Relaxed crystal structures

GdPtGeH (P-6m2), relaxed in r2SCAN:
{"group": "P-6m2", "cell": {"a": 4.422, "c": 3.709}, "sites": [["Gd", "1a", 0, 0, 0], ["Pt", "1d", "1/3", "2/3", 0.5], ["Ge", "1f", "2/3", "1/3", 0.5], ["H", "1c", "1/3", "2/3", 0]]}

GdIr2Ge2 (P4/nmm), relaxed in r2SCAN:
{"group": "P4/nmm", "origin": 2, "cell": {"a": 4.215, "c": 10.067}, "sites": [["Gd", "2c", 0.25, 0.25, 0.7459], ["Ir", "2a", 0.75, 0.25, 0], ["Ir", "2c", 0.25, 0.25, 0.3714], ["Ge", "2b", 0.75, 0.25, 0.5], ["Ge", "2c", 0.25, 0.25, 0.1316]]}

GdRe4GeSi (Amm2), relaxed in r2SCAN:
{"group": "Amm2", "cell": {"a": 4.083, "b": 4.138, "c": 14.107}, "sites": [["Gd", "2a", 0, 0, 0], ["Re", "2a", 0, 0, 0.2978], ["Re", "2a", 0, 0, 0.6914], ["Re", "2b", 0.5, 0, 0.185], ["Re", "2b", 0.5, 0, 0.8043], ["Si", "2b", 0.5, 0, 0.5878], ["Ge", "2b", 0.5, 0, 0.4132]]}

GdRe4GeSi (Cmmm), relaxed in r2SCAN:
{"group": "Cmmm", "cell": {"a": 10.437, "b": 10.532, "c": 4.162}, "sites": [["Gd", "2d", 0, 0, 0.5], ["Gd", "2b", 0.5, 0, 0], ["Re", "8p", 0.2175, 0.1269, 0], ["Re", "8q", 0.3766, 0.2217, 0.5], ["Si", "4i", 0, 0.2082, 0], ["Ge", "4h", 0.2924, 0, 0.5]]}

GdRe4GeSi (P2/m), relaxed in r2SCAN:
{"group": "P2/m", "cell": {"a": 7.198, "b": 4.168, "c": 7.635, "beta": 90.7}, "sites": [["Gd", "1b", 0, 0.5, 0], ["Gd", "1g", 0.5, 0, 0.5], ["Re", "2m", 0.078, 0, 0.3414], ["Re", "2m", 0.3488, 0, 0.1028], ["Re", "2n", 0.1526, 0.5, 0.6074], ["Re", "2n", 0.5863, 0.5, 0.1571], ["Si", "2m", 0.7778, 0, 0.1947], ["Ge", "2n", 0.2809, 0.5, 0.3044]]}

GdOs4GeSi (Cmmm), relaxed in r2SCAN:
{"group": "Cmmm", "cell": {"a": 10.577, "b": 10.789, "c": 3.922}, "sites": [["Gd", "2d", 0, 0, 0.5], ["Gd", "2b", 0.5, 0, 0], ["Os", "8p", 0.2106, 0.1338, 0], ["Os", "8q", 0.372, 0.2138, 0.5], ["Si", "4i", 0, 0.2155, 0], ["Ge", "4h", 0.2844, 0, 0.5]]}

GdRe4GeB (Cmmm), relaxed in r2SCAN:
{"group": "Cmmm", "cell": {"a": 10.31, "b": 10.488, "c": 4.005}, "sites": [["Gd", "2a", 0, 0, 0], ["Gd", "2c", 0.5, 0, 0.5], ["Re", "8p", 0.2274, 0.3826, 0], ["Re", "8q", 0.1318, 0.2, 0.5], ["Ge", "4i", 0, 0.2905, 0], ["B", "4h", 0.1965, 0, 0.5]]}
